Relaxed structures from a DFT study of the Frank partial of interstitial type in AlP (F-43m)

They can include metastable forms and reference structures, such as a clean host or a free molecule. Learned potentials proposed many of the starting structures, and made any amorphous part.

A clean dipole's atoms and cell (156 Al and 156 P atoms), relaxed in r2SCAN:
312
Lattice="20.129 -20.452 0.0417 20.3536 20.452 -0.0188 0 0 7.7474" pbc="T T T"
P 18.708 -9.807 0.045
Al 14.155 -9.185 0.027
Al 25.737 6.79 0.039
P 18.948 9.079 0.04
P 25.766 9.199 0.004
Al 21.211 9.828 0.019
P 14.439 12.455 0.027
Al 16.729 13.047 -0.005
Al 25.475 -12.501 0.056
P 25.483 -10.138 0.091
Al 27.791 -9.625 0.13
Al 20.975 -9.077 0.066
P 27.77 -7.23 0.138
P 14.195 -6.782 0.062
P 21.004 -6.709 0.099
Al 23.297 -6.038 0.12
Al 16.441 -5.915 0.084
P 23.342 -3.647 0.148
P 16.474 -3.525 0.128
Al 11.941 -2.845 0.137
Al 18.761 -2.752 0.135
P 21.185 2.756 0.127
P 28.08 2.771 0.109
P 14.298 2.912 0.146
Al 23.473 3.53 0.12
Al 16.591 3.627 0.125
Al 9.861 4.157 0.127
P 23.492 5.923 0.067
P 16.635 6.012 0.096
P 9.863 6.572 0.105
Al 18.922 6.711 0.077
Al 12.144 7.156 0.11
P 12.133 9.549 0.098
Al 14.433 10.095 0.061
Al 30.059 -6.671 0.165
P 30.06 -4.266 0.223
Al 25.638 -2.96 0.17
P 25.642 -0.522 0.245
P 18.824 -0.369 0.174
Al 21.112 0.371 0.175
Al 14.329 0.488 0.216
P 12.107 -0.346 0.349
Al 27.91 0.225 0.355
P 8.428 -1.205 1.461
Al 31.598 1.598 1.483
Al 6.042 -1.109 1.671
P 5.839 1.155 1.726
P 33.867 1.218 1.737
P 19.835 -19.265 1.841
P 35.946 -1.926 1.828
Al 33.792 -1.081 1.781
Al 3.738 1.99 1.771
Al 38.028 2.021 1.807
P 22.251 18.472 1.773
Al 20.071 19.287 1.794
P 24.194 -16.157 1.91
P 17.594 -16.077 1.886
Al 19.807 -15.296 1.903
P 13.101 -13.202 1.917
P 19.815 -12.946 1.944
Al 15.301 -12.258 1.932
Al 10.831 -9.595 1.935
P 10.912 -7.205 1.935
P 6.487 -4.751 1.871
Al 35.793 -4.251 1.92
Al 8.625 -3.606 1.905
P 31.34 3.862 1.889
Al 6.397 4.737 1.877
Al 33.485 4.91 1.862
Al 28.981 7.288 1.914
P 29.063 9.676 1.914
Al 24.607 9.933 1.937
P 17.84 12.244 1.935
P 24.633 12.314 1.903
Al 20.093 12.969 1.914
Al 26.816 13.336 1.889
P 20.08 15.32 1.87
Al 22.295 16.119 1.856
P 26.565 -13.364 1.991
Al 22.072 -12.237 1.964
P 15.318 -9.889 1.963
P 22.091 -9.883 2.001
Al 24.386 -9.279 2.03
Al 17.562 -9.053 1.983
P 17.591 -6.678 2.018
Al 13.043 -6.051 2.005
Al 19.866 -5.919 2.036
P 33.492 -4.799 1.953
Al 26.902 3.578 2.037
P 20.066 5.924 2.019
P 26.897 6.028 1.977
Al 22.339 6.697 2
Al 15.535 6.878 2.032
Al 8.767 7.501 2.034
P 22.366 9.076 1.959
P 15.545 9.249 2.001
Al 17.828 9.89 1.975
Al 11.039 10.459 2.038
Al 13.34 13.309 1.964
P 28.879 -10.552 2.07
P 31.148 -7.601 2.092
P 24.396 -6.901 2.056
Al 26.691 -6.304 2.075
P 26.708 -3.895 2.102
P 13.067 -3.614 2.075
P 19.912 -3.542 2.068
Al 22.207 -2.823 2.085
Al 15.329 -2.736 2.071
P 22.253 -0.433 2.116
Al 17.686 0.428 2.119
P 24.631 2.733 2.062
P 17.73 2.814 2.071
P 10.986 3.226 2.081
Al 20.027 3.546 2.059
Al 13.246 3.872 2.083
P 13.25 6.266 2.052
Al 28.997 -3.296 2.187
P 15.409 -0.335 2.165
Al 24.528 0.327 2.159
P 28.894 -0.86 2.346
P 8.89 0.705 2.334
Al 11.158 0.772 2.286
Al 30.892 -0.045 3.347
P 5.114 -1.922 3.645
Al 7.124 1.656 3.588
P 32.588 -1.64 3.717
Al 2.92 -1.162 3.723
P 2.841 1.17 3.749
P 37.016 1.199 3.731
Al 34.855 2.006 3.68
P 19.031 18.477 3.729
Al 20.822 -18.449 3.799
P 20.884 -16.094 3.84
Al 16.499 -15.3 3.824
P 7.629 -7.747 3.848
Al 5.251 -4.225 3.806
Al 36.991 -1.14 3.764
P 7.508 3.939 3.811
Al 30.086 4.251 3.845
P 34.663 4.316 3.793
P 30.129 6.657 3.845
Al 32.266 7.831 3.84
Al 27.908 10.327 3.848
Al 23.451 12.998 3.837
P 23.417 15.345 3.796
P 16.746 15.387 3.819
Al 18.986 16.123 3.801
Al 23.125 -15.373 3.856
P 16.463 -12.955 3.866
P 23.171 -13.037 3.902
Al 25.479 -12.511 3.936
Al 18.698 -12.165 3.882
P 11.983 -10.239 3.875
P 18.707 -9.806 3.918
Al 14.157 -9.187 3.903
Al 20.975 -9.076 3.939
P 14.198 -6.786 3.938
Al 9.748 -6.548 3.857
P 9.8 -4.145 3.863
Al 32.394 -3.947 3.889
P 23.492 5.924 3.939
Al 25.737 6.79 3.911
P 18.947 9.077 3.915
P 25.766 9.199 3.876
Al 21.211 9.828 3.894
Al 14.432 10.095 3.937
P 21.218 12.189 3.854
P 14.438 12.455 3.902
Al 16.728 13.047 3.869
P 25.484 -10.145 3.966
Al 27.791 -9.626 4.002
P 27.77 -7.231 4.011
P 21.003 -6.708 3.972
Al 30.059 -6.672 4.038
Al 23.296 -6.037 3.993
Al 16.444 -5.917 3.958
P 23.341 -3.646 4.022
P 16.481 -3.527 4
Al 25.637 -2.96 4.044
Al 11.888 -2.828 4.005
Al 18.766 -2.754 4.008
P 18.838 -0.371 4.043
Al 21.12 0.372 4.047
P 21.187 2.757 3.998
P 28.079 2.77 3.983
P 14.29 2.903 4.026
Al 23.474 3.531 3.991
Al 16.586 3.619 4.01
Al 9.856 4.149 3.985
P 16.631 6.007 3.972
P 9.863 6.567 3.987
Al 18.919 6.708 3.954
Al 12.143 7.155 3.99
P 12.132 9.548 3.976
P 30.06 -4.267 4.096
P 25.639 -0.522 4.119
Al 14.247 0.475 4.112
P 11.97 -0.338 4.241
Al 27.907 0.225 4.228
P 8.436 -1.381 5.379
Al 31.608 1.598 5.358
Al 6.143 -1.124 5.555
P 6.089 1.171 5.615
P 33.879 1.219 5.611
Al 3.932 1.973 5.649
P 22.245 18.463 5.64
P 19.79 -19.275 5.713
P 35.948 -1.923 5.703
Al 33.794 -1.08 5.656
Al 37.997 2.022 5.68
Al 33.488 4.908 5.736
P 20.078 15.316 5.742
Al 22.296 16.112 5.727
Al 20.065 19.279 5.664
P 24.219 -16.159 5.788
P 17.589 -16.076 5.759
Al 19.801 -15.293 5.775
P 13.105 -13.206 5.791
P 19.812 -12.943 5.817
Al 15.303 -12.26 5.806
Al 22.069 -12.233 5.837
P 15.32 -9.89 5.838
Al 10.827 -9.583 5.809
P 10.904 -7.186 5.806
P 6.453 -4.816 5.754
P 33.493 -4.796 5.827
Al 35.794 -4.249 5.795
Al 8.557 -3.653 5.806
P 31.343 3.861 5.763
Al 6.418 4.726 5.777
Al 28.979 7.293 5.788
P 22.363 9.071 5.833
P 29.06 9.684 5.787
Al 17.814 9.873 5.849
Al 24.603 9.922 5.812
P 17.833 12.231 5.808
P 24.619 12.296 5.778
Al 20.088 12.963 5.787
Al 13.341 13.313 5.838
Al 26.8 13.298 5.767
P 26.577 -13.369 5.876
P 28.881 -10.542 5.943
P 22.09 -9.88 5.874
Al 24.385 -9.277 5.901
Al 17.563 -9.053 5.858
P 24.396 -6.899 5.928
P 17.592 -6.679 5.893
Al 26.691 -6.305 5.949
Al 13.042 -6.044 5.874
Al 19.867 -5.919 5.911
P 13.067 -3.604 5.925
P 19.911 -3.542 5.945
Al 15.332 -2.736 5.939
P 24.629 2.734 5.936
P 17.742 2.815 5.943
Al 20.034 3.546 5.932
Al 26.901 3.579 5.911
P 20.069 5.923 5.892
P 26.896 6.03 5.851
P 13.202 6.189 5.926
Al 22.34 6.694 5.873
Al 15.499 6.837 5.905
Al 8.772 7.515 5.908
P 15.526 9.218 5.874
Al 11.041 10.467 5.912
P 31.15 -7.595 5.966
P 26.709 -3.896 5.975
Al 22.207 -2.823 5.96
P 22.251 -0.433 5.993
P 15.427 -0.334 6.009
Al 24.526 0.328 6.035
Al 17.699 0.43 5.978
P 10.837 3.058 5.963
Al 13.149 3.767 5.953
Al 28.998 -3.296 6.061
P 28.893 -0.86 6.218
Al 10.924 0.587 6.277
P 8.764 -0.24 7.188
Al 30.892 -0.045 7.216
P 5.093 -1.92 7.488
P 2.833 1.169 7.547
Al 20.817 -18.447 7.632
P 32.586 -1.64 7.589
Al 2.904 -1.163 7.59
Al 36.994 -1.14 7.64
P 37.018 1.199 7.617
Al 34.856 2.005 7.562
P 19.035 18.477 7.608
P 20.881 -16.093 7.707
Al 23.121 -15.372 7.72
Al 16.5 -15.301 7.701
P 16.464 -12.956 7.741
P 11.982 -10.239 7.743
P 7.635 -7.747 7.726
Al 9.755 -6.549 7.747
Al 5.239 -4.221 7.674
P 9.832 -4.14 7.731
Al 7.227 1.559 7.656
P 7.525 3.879 7.715
Al 30.085 4.251 7.717
P 34.664 4.316 7.669
P 30.129 6.657 7.716
Al 32.266 7.831 7.711
Al 27.91 10.326 7.728
P 21.217 12.189 7.728
Al 23.449 12.998 7.713
P 23.41 15.344 7.674
P 16.748 15.388 7.692
Al 18.988 16.123 7.675
P 23.17 -13.035 7.769
Al 18.698 -12.165 7.758
Al 32.393 -3.947 7.762

A clean dipole's atoms and cell (156 Al and 156 P atoms), relaxed in r2SCAN:
312
Lattice="20.1179 -20.4605 0.0192 20.3715 20.4605 -0.0266 0 0 7.7474" pbc="T T T"
Al 26.039 -12.522 0.03
P 19.268 -9.816 0.018
Al 21.536 -9.086 0.036
P 14.761 -6.795 0.042
P 24.066 5.92 0.041
Al 26.312 6.787 0.011
P 19.522 9.076 0.021
Al 21.787 9.826 -0.002
Al 15.006 10.093 0.046
P 15.014 12.454 0.012
P 26.047 -10.156 0.061
Al 28.353 -9.636 0.094
P 28.334 -7.24 0.104
P 21.567 -6.717 0.071
Al 30.624 -6.68 0.129
Al 23.86 -6.045 0.09
Al 17.007 -5.925 0.06
P 23.906 -3.654 0.12
P 17.046 -3.535 0.104
Al 26.204 -2.967 0.14
Al 12.453 -2.834 0.112
Al 19.332 -2.761 0.11
P 19.406 -0.377 0.146
Al 21.689 0.366 0.147
P 21.758 2.752 0.1
P 28.651 2.766 0.081
P 14.86 2.898 0.134
Al 24.045 3.527 0.092
Al 17.156 3.616 0.115
Al 10.426 4.146 0.096
P 17.204 6.004 0.079
P 10.434 6.564 0.099
Al 19.493 6.706 0.059
Al 12.715 7.153 0.099
P 12.706 9.546 0.087
P 30.627 -4.275 0.189
P 26.208 -0.529 0.216
Al 14.815 0.47 0.217
P 12.537 -0.343 0.349
Al 28.476 0.218 0.324
P 9 -1.389 1.489
Al 32.179 1.593 1.451
Al 6.707 -1.129 1.667
Al 34.364 -1.086 1.746
P 6.656 1.165 1.729
P 34.45 1.213 1.701
P 20.345 -19.289 1.808
Al 18.198 -18.444 1.795
P 2.455 -1.996 1.773
P 36.518 -1.931 1.791
Al 4.499 1.968 1.764
Al 34.062 4.904 1.83
P 20.657 15.316 1.849
Al 22.875 16.113 1.832
Al 20.647 19.281 1.772
P 18.146 -16.089 1.858
Al 20.359 -15.306 1.872
P 13.663 -13.217 1.894
P 20.371 -12.955 1.916
Al 15.862 -12.271 1.908
Al 22.628 -12.244 1.933
P 15.88 -9.901 1.94
Al 11.387 -9.592 1.914
P 11.466 -7.195 1.912
P 7.015 -4.824 1.864
P 34.06 -4.804 1.916
Al 9.119 -3.66 1.914
P 31.916 3.856 1.859
P 4.659 4.288 1.863
Al 6.988 4.722 1.891
Al 29.554 7.29 1.885
P 22.939 9.069 1.936
P 29.637 9.682 1.886
Al 25.179 9.92 1.913
P 18.41 12.231 1.915
P 25.197 12.295 1.881
Al 20.665 12.963 1.893
Al 13.917 13.312 1.948
Al 27.378 13.297 1.868
Al 16.244 16.204 1.862
P 27.137 -13.382 1.968
P 29.443 -10.553 2.035
P 22.651 -9.89 1.971
Al 24.948 -9.287 1.996
Al 18.124 -9.063 1.958
P 24.96 -6.909 2.025
P 18.155 -6.688 1.995
Al 27.256 -6.314 2.043
Al 13.604 -6.052 1.978
Al 20.43 -5.928 2.011
P 13.632 -3.611 2.031
P 20.477 -3.55 2.046
Al 15.897 -2.742 2.042
P 25.201 2.729 2.036
P 18.312 2.811 2.048
Al 20.605 3.542 2.035
Al 27.473 3.575 2.009
P 20.642 5.92 1.996
P 27.47 6.027 1.95
P 13.774 6.186 2.035
Al 22.914 6.691 1.975
Al 16.072 6.835 2.012
Al 9.344 7.513 2.021
P 16.101 9.216 1.982
Al 18.389 9.872 1.955
Al 11.615 10.466 2.024
P 31.715 -7.604 2.056
P 27.275 -3.904 2.071
Al 22.773 -2.83 2.059
P 22.82 -0.439 2.093
P 15.995 -0.339 2.114
Al 25.095 0.322 2.133
Al 18.267 0.425 2.081
P 11.408 3.055 2.073
Al 13.72 3.764 2.061
Al 29.564 -3.304 2.154
P 29.462 -0.867 2.313
Al 11.492 0.583 2.385
P 9.331 -0.246 3.296
Al 31.461 -0.051 3.309
P 5.658 -1.927 3.601
Al 21.373 -18.46 3.727
P 33.156 -1.647 3.679
Al 3.469 -1.169 3.704
Al 37.564 -1.147 3.727
P 3.4 1.164 3.662
P 37.589 1.193 3.706
Al 35.427 2 3.653
P 19.616 18.479 3.716
P 21.439 -16.107 3.804
Al 23.679 -15.384 3.815
Al 17.056 -15.313 3.8
P 17.023 -12.968 3.842
Al 12.47 -12.632 3.833
P 12.542 -10.249 3.848
P 8.195 -7.757 3.835
Al 5.802 -4.229 3.784
P 10.395 -4.147 3.838
Al 7.795 1.553 3.77
P 8.095 3.874 3.829
Al 30.659 4.248 3.813
P 35.238 4.311 3.763
P 30.705 6.654 3.813
Al 28.487 10.325 3.827
P 21.795 12.188 3.833
Al 17.306 13.047 3.85
Al 24.027 12.998 3.816
P 23.99 15.345 3.778
P 17.326 15.388 3.801
Al 19.567 16.124 3.782
P 23.73 -13.047 3.865
Al 26.036 -12.512 3.897
Al 19.257 -12.177 3.857
P 26.045 -10.148 3.932
P 19.269 -9.817 3.893
Al 14.716 -9.194 3.878
Al 21.537 -9.087 3.911
P 14.757 -6.791 3.913
P 21.567 -6.718 3.945
Al 10.316 -6.557 3.853
Al 17.004 -5.923 3.933
Al 32.96 -3.954 3.852
P 24.065 5.92 3.916
P 17.207 6.009 3.95
Al 19.495 6.708 3.929
Al 26.312 6.787 3.886
P 19.523 9.077 3.893
P 26.343 9.197 3.852
Al 21.787 9.827 3.871
Al 15.007 10.094 3.917
P 15.015 12.454 3.884
Al 28.354 -9.635 3.969
P 28.335 -7.239 3.979
Al 30.624 -6.68 4.004
Al 23.86 -6.047 3.964
P 23.908 -3.655 3.994
P 17.039 -3.532 3.978
Al 26.204 -2.968 4.013
Al 12.506 -2.851 3.991
Al 19.327 -2.759 3.984
P 19.392 -0.375 4.024
Al 21.68 0.366 4.023
P 21.756 2.751 3.977
P 28.652 2.766 3.954
P 14.869 2.908 4
Al 24.044 3.526 3.967
Al 17.162 3.624 3.978
Al 10.431 4.154 3.985
P 10.435 6.569 3.964
Al 12.716 7.154 3.967
P 12.707 9.547 3.956
P 30.626 -4.274 4.063
P 26.21 -0.529 4.09
Al 14.897 0.483 4.069
P 12.675 -0.351 4.204
Al 28.479 0.219 4.198
P 8.995 -1.211 5.318
Al 32.169 1.593 5.324
Al 6.608 -1.115 5.53
Al 34.362 -1.088 5.619
P 6.407 1.15 5.586
P 34.438 1.212 5.575
Al 4.306 1.985 5.634
Al 20.653 19.289 5.649
P 20.39 -19.279 5.683
Al 18.229 -18.445 5.67
P 18.152 -16.09 5.733
Al 20.364 -15.309 5.748
P 7.05 -4.759 5.728
P 2.461 -1.987 5.653
P 36.515 -1.933 5.663
P 31.914 3.857 5.732
P 4.634 4.29 5.733
Al 6.967 4.732 5.739
Al 34.059 4.906 5.703
P 20.659 15.321 5.724
Al 22.875 16.12 5.709
Al 16.243 16.202 5.735
P 27.125 -13.376 5.831
P 13.66 -13.214 5.768
P 20.374 -12.957 5.79
Al 15.86 -12.269 5.781
Al 22.632 -12.248 5.808
P 15.878 -9.899 5.812
P 22.652 -9.893 5.846
Al 11.391 -9.605 5.788
Al 18.123 -9.062 5.831
P 11.473 -7.214 5.788
Al 7.023 -7.125 5.764
P 34.059 -4.807 5.789
Al 9.189 -3.613 5.761
P 27.471 6.024 5.824
Al 22.913 6.694 5.849
Al 29.556 7.285 5.759
P 22.942 9.074 5.81
P 29.64 9.674 5.76
Al 18.404 9.888 5.829
Al 25.184 9.932 5.786
P 18.417 12.243 5.789
P 25.211 12.314 5.753
Al 20.67 12.969 5.767
Al 13.916 13.309 5.822
P 29.441 -10.562 5.909
Al 24.948 -9.289 5.872
P 31.713 -7.61 5.929
P 24.96 -6.91 5.9
P 18.154 -6.687 5.867
Al 27.255 -6.313 5.917
Al 13.605 -6.059 5.857
Al 20.43 -5.927 5.883
P 27.274 -3.903 5.945
P 13.631 -3.621 5.928
P 20.477 -3.55 5.917
Al 22.773 -2.83 5.932
Al 15.894 -2.742 5.923
P 25.202 2.728 5.909
P 18.3 2.81 5.923
P 11.556 3.223 5.939
Al 20.598 3.542 5.909
Al 27.474 3.573 5.883
Al 13.816 3.868 5.938
P 20.639 5.921 5.87
P 13.823 6.263 5.908
Al 16.108 6.876 5.886
Al 9.338 7.499 5.894
P 16.12 9.247 5.856
Al 11.613 10.458 5.897
Al 29.564 -3.303 6.028
P 22.822 -0.44 5.964
P 15.976 -0.34 6.017
Al 25.096 0.321 6.005
Al 18.255 0.423 5.969
Al 11.726 0.768 6.141
P 29.462 -0.867 6.188
P 9.457 0.7 6.19
Al 31.461 -0.051 7.187
Al 7.693 1.65 7.449
P 5.678 -1.929 7.504
Al 35.426 2 7.519
Al 21.377 -18.462 7.642
P 33.157 -1.647 7.554
Al 3.484 -1.168 7.583
Al 37.561 -1.147 7.599
P 3.407 1.165 7.612
P 37.588 1.193 7.567
P 35.238 4.312 7.633
P 23.997 15.345 7.647
P 19.612 18.478 7.585
P 21.442 -16.108 7.685
Al 23.683 -15.385 7.698
Al 17.056 -15.313 7.671
P 17.022 -12.967 7.714
P 23.731 -13.049 7.745
Al 12.47 -12.632 7.71
Al 19.257 -12.176 7.729
P 12.542 -10.249 7.727
P 8.19 -7.756 7.703
Al 10.309 -6.557 7.711
Al 5.813 -4.232 7.664
P 10.364 -4.153 7.719
Al 32.961 -3.954 7.726
P 8.078 3.934 7.673
Al 30.659 4.247 7.688
P 30.705 6.654 7.69
P 26.342 9.197 7.724
Al 28.485 10.325 7.695
P 21.796 12.188 7.706
Al 17.305 13.047 7.725
Al 24.029 12.998 7.687
P 17.325 15.388 7.676
Al 19.565 16.124 7.655
Al 14.717 -9.197 7.753

A clean dipole's atoms and cell (156 Al and 156 P atoms), relaxed in r2SCAN:
312
Lattice="20.1792 -20.4507 -0.0798 20.2784 20.4507 -0.0692 0 0 7.7474" pbc="T T T"
Al 25.772 -12.483 -0.071
Al 21.273 -9.069 -0.059
Al 25.971 6.793 -0.084
P 25.78 -10.123 -0.049
Al 28.091 -9.624 -0.031
P 28.066 -7.228 -0.019
P 21.302 -6.704 -0.034
Al 30.356 -6.677 -0.001
Al 23.59 -6.026 -0.021
Al 16.746 -5.926 -0.047
P 23.631 -3.637 0.009
P 16.777 -3.541 -0.017
Al 25.926 -2.955 0.024
Al 12.276 -2.872 -0.011
Al 19.053 -2.756 -0.003
P 19.092 -0.375 0.038
Al 21.374 0.37 0.044
Al 7.41 1.748 0.046
P 21.427 2.755 0.011
P 28.33 2.773 -0.024
P 14.503 2.853 0.049
Al 23.714 3.53 -0.003
Al 16.798 3.592 0.021
P 7.729 4.026 -0.001
P 23.727 5.924 -0.046
P 16.857 5.981 0.005
Al 19.144 6.692 -0.022
Al 12.386 7.127 0.036
P 19.18 9.064 -0.047
P 12.376 9.526 0.036
Al 14.672 10.074 -0.011
P 14.682 12.437 -0.034
P 30.352 -4.27 0.067
P 25.914 -0.517 0.109
Al 14.549 0.419 0.054
Al 10.09 4.131 0.068
P 10.107 6.557 0.052
P 12.343 -0.453 0.186
Al 28.182 0.226 0.217
P 9.332 0.458 0.449
Al 31.866 1.591 1.337
P 8.556 -1.233 1.633
Al 34.075 -1.089 1.625
P 34.136 1.211 1.59
Al 36.084 -4.263 1.746
P 36.23 -1.935 1.671
Al 38.294 2.01 1.667
P 31.59 3.853 1.748
Al 33.731 4.901 1.715
P 20.182 -19.272 1.766
P 17.913 -16.088 1.787
Al 20.117 -15.296 1.804
P 13.413 -13.21 1.819
P 20.121 -12.947 1.835
Al 15.612 -12.27 1.826
P 15.627 -9.904 1.848
Al 11.137 -9.593 1.824
P 11.216 -7.2 1.805
P 33.785 -4.81 1.784
P 6.783 -4.749 1.823
Al 8.914 -3.625 1.751
P 2.268 -1.972 1.835
Al 6.232 -1.074 1.761
Al 29.216 7.289 1.777
P 29.293 9.681 1.779
Al 24.837 9.931 1.826
P 24.865 12.314 1.803
Al 20.334 12.962 1.834
Al 27.041 13.337 1.772
P 20.335 15.317 1.805
Al 22.552 16.121 1.784
Al 20.343 19.278 1.771
P 26.856 -13.318 1.878
Al 22.371 -12.225 1.85
P 29.177 -10.554 1.905
P 22.39 -9.873 1.875
Al 24.682 -9.262 1.889
Al 17.866 -9.059 1.863
P 31.444 -7.611 1.922
P 24.692 -6.888 1.913
P 17.894 -6.688 1.888
Al 26.987 -6.3 1.921
Al 13.364 -6.077 1.878
Al 20.163 -5.917 1.903
P 13.396 -3.662 1.92
P 20.203 -3.542 1.932
Al 15.634 -2.757 1.926
Al 22.493 -2.818 1.948
P 6.117 1.197 1.86
Al 4.016 2.031 1.867
P 24.878 2.737 1.938
Al 20.257 3.535 1.945
Al 27.148 3.58 1.906
P 4.302 4.332 1.901
Al 6.623 4.795 1.93
P 20.296 5.914 1.916
P 27.132 6.032 1.852
Al 22.569 6.691 1.89
Al 15.747 6.833 1.944
P 22.598 9.072 1.859
P 15.774 9.214 1.925
Al 18.057 9.868 1.891
P 18.081 12.228 1.863
Al 13.584 13.295 1.906
P 26.999 -3.891 1.953
Al 29.288 -3.297 2.035
P 15.668 -0.36 2.005
P 22.522 -0.429 1.984
Al 24.794 0.33 2.026
Al 17.938 0.412 1.979
P 17.959 2.799 1.961
P 11.135 3.134 2.036
Al 13.42 3.778 1.995
P 13.461 6.197 1.973
Al 9.019 7.496 1.989
Al 11.288 10.445 1.981
Al 11.127 0.65 2.124
P 29.169 -0.86 2.208
Al 31.172 -0.056 3.204
P 9.054 -0.109 3.438
Al 35.122 1.998 3.534
P 32.876 -1.648 3.562
Al 37.281 -1.151 3.604
P 37.284 1.188 3.589
P 34.91 4.307 3.644
Al 21.157 -18.449 3.728
P 21.188 -16.095 3.744
Al 16.818 -15.308 3.724
Al 10.069 -6.556 3.739
P 10.167 -4.155 3.665
Al 32.686 -3.956 3.723
Al 7.375 1.629 3.737
Al 30.334 4.248 3.705
P 30.365 6.655 3.707
Al 32.5 7.827 3.69
Al 28.14 10.331 3.719
Al 23.693 13.007 3.743
P 23.671 15.36 3.723
Al 19.23 16.113 3.739
P 19.276 18.468 3.692
Al 23.413 -15.349 3.766
P 16.775 -12.966 3.759
P 23.466 -13.017 3.792
Al 25.767 -12.468 3.812
Al 19.004 -12.167 3.773
P 12.284 -10.24 3.768
P 25.778 -10.113 3.828
P 19.012 -9.81 3.798
Al 28.092 -9.622 3.841
Al 14.467 -9.207 3.789
Al 21.274 -9.069 3.812
P 7.942 -7.738 3.771
P 14.51 -6.815 3.812
P 21.301 -6.703 3.838
Al 16.748 -5.929 3.828
Al 5.575 -4.191 3.775
Al 12.253 -2.813 3.835
P 5.493 -1.872 3.806
Al 3.265 -1.158 3.797
P 3.132 1.173 3.833
P 7.741 3.925 3.831
P 23.727 5.924 3.826
Al 25.971 6.792 3.789
P 19.182 9.065 3.828
P 25.999 9.203 3.761
Al 21.445 9.824 3.798
P 21.462 12.189 3.771
P 14.68 12.434 3.841
Al 16.968 13.031 3.8
P 16.991 15.374 3.763
P 28.067 -7.227 3.854
Al 30.357 -6.676 3.871
Al 23.59 -6.027 3.852
P 30.353 -4.27 3.94
P 23.63 -3.638 3.882
P 16.781 -3.544 3.86
Al 25.925 -2.955 3.898
Al 19.055 -2.758 3.872
P 19.101 -0.376 3.907
Al 14.497 0.438 3.95
Al 21.379 0.37 3.915
P 21.427 2.755 3.882
P 28.33 2.773 3.851
P 14.508 2.865 3.931
Al 23.714 3.53 3.87
Al 16.803 3.595 3.905
P 16.859 5.984 3.881
P 10.096 6.545 3.936
Al 19.146 6.693 3.855
Al 12.379 7.117 3.918
P 12.372 9.519 3.914
Al 14.669 10.07 3.865
P 25.912 -0.517 3.984
P 12.245 -0.356 4.041
Al 10.091 4.117 3.963
Al 28.179 0.225 4.091
Al 31.878 1.592 5.211
P 8.997 -1.178 5.359
P 36.245 -1.932 5.548
Al 34.086 -1.089 5.5
P 34.15 1.212 5.464
Al 38.26 2.015 5.539
P 20.131 -19.279 5.638
Al 36.088 -4.259 5.62
Al 8.965 -3.58 5.564
P 31.593 3.853 5.621
Al 33.734 4.9 5.587
Al 27.057 13.342 5.641
Al 20.289 19.274 5.637
P 17.904 -16.084 5.66
Al 20.109 -15.293 5.678
P 26.868 -13.333 5.736
P 13.416 -13.212 5.69
P 20.116 -12.944 5.709
Al 15.615 -12.274 5.701
Al 22.365 -12.217 5.725
P 15.63 -9.908 5.723
P 22.388 -9.867 5.749
Al 11.133 -9.585 5.707
Al 17.868 -9.061 5.737
P 11.209 -7.187 5.695
Al 13.357 -6.062 5.742
P 33.788 -4.807 5.658
P 6.829 -4.744 5.689
P 2.19 -1.99 5.695
Al 6.621 -1.043 5.696
Al 4.193 1.987 5.743
P 27.132 6.033 5.726
Al 29.214 7.292 5.653
P 22.602 9.075 5.733
P 29.291 9.685 5.655
Al 24.841 9.936 5.699
P 18.07 12.214 5.736
P 24.875 12.32 5.676
Al 20.323 12.952 5.707
P 20.319 15.307 5.679
Al 22.534 16.109 5.659
P 29.178 -10.544 5.778
Al 24.681 -9.258 5.766
P 31.446 -7.605 5.795
P 24.691 -6.885 5.788
P 17.896 -6.689 5.763
Al 26.988 -6.301 5.795
Al 20.164 -5.918 5.778
P 26.999 -3.892 5.827
P 13.377 -3.639 5.77
P 20.205 -3.543 5.807
Al 15.629 -2.754 5.796
Al 22.493 -2.818 5.821
Al 17.953 0.415 5.843
P 6.37 1.211 5.779
P 24.877 2.738 5.812
P 17.972 2.801 5.835
Al 20.265 3.538 5.819
Al 27.147 3.581 5.78
P 4.333 4.306 5.771
Al 6.648 4.772 5.773
P 20.302 5.917 5.79
P 13.418 6.128 5.849
Al 22.573 6.694 5.763
Al 15.715 6.797 5.818
P 15.756 9.186 5.799
Al 18.043 9.852 5.765
Al 13.586 13.298 5.779
Al 29.288 -3.297 5.908
P 15.691 -0.357 5.853
P 22.52 -0.429 5.86
Al 24.793 0.33 5.901
P 11.001 2.945 5.907
Al 13.327 3.681 5.867
Al 9.023 7.511 5.862
Al 11.29 10.452 5.854
P 29.168 -0.86 6.08
Al 10.943 0.301 6.158
Al 31.172 -0.055 7.069
P 32.874 -1.648 7.43
Al 35.123 1.998 7.417
P 5.433 -1.904 7.52
Al 37.287 -1.15 7.49
P 37.286 1.189 7.476
P 34.909 4.308 7.521
Al 21.151 -18.447 7.56
P 21.19 -16.094 7.609
Al 23.418 -15.35 7.621
Al 16.817 -15.309 7.602
P 16.775 -12.967 7.636
Al 19.004 -12.167 7.649
P 12.291 -10.248 7.637
Al 10.053 -6.518 7.623
Al 5.576 -4.211 7.619
P 10.124 -4.092 7.561
Al 32.686 -3.956 7.596
Al 3.228 -1.154 7.604
P 3.124 1.177 7.642
Al 30.334 4.247 7.577
P 30.366 6.653 7.579
Al 32.502 7.822 7.561
P 25.999 9.206 7.636
Al 28.14 10.336 7.595
P 21.459 12.186 7.642
Al 23.69 13.001 7.613
P 16.992 15.376 7.638
P 23.669 15.351 7.591
Al 19.231 16.115 7.618
P 19.285 18.47 7.59
P 23.468 -13.019 7.655
P 19.012 -9.811 7.673
Al 14.467 -9.201 7.659
P 7.94 -7.729 7.652
P 14.506 -6.805 7.679
Al 21.443 9.821 7.67
Al 16.97 13.033 7.674

The stacking fault alone (7 Al and 7 P atoms), relaxed in r2SCAN:
14
Lattice="3.3547 0 1.9368 0 22.158 0 0 0 3.8737" pbc="T T T"
Al 1.957 8.31 1.937
P 1.957 10.683 1.937
Al 1.957 17.804 1.937
P 1.957 20.183 1.937
P 3.075 1.185 3.874
Al 0.838 1.98 3.874
P 0.838 4.36 3.874
Al 3.075 5.148 3.874
P 3.075 7.52 3.874
Al 0.838 11.473 3.874
P 0.838 13.846 3.874
Al 3.075 14.635 3.874
P 3.075 17.008 3.874
Al 3.075 20.971 3.874
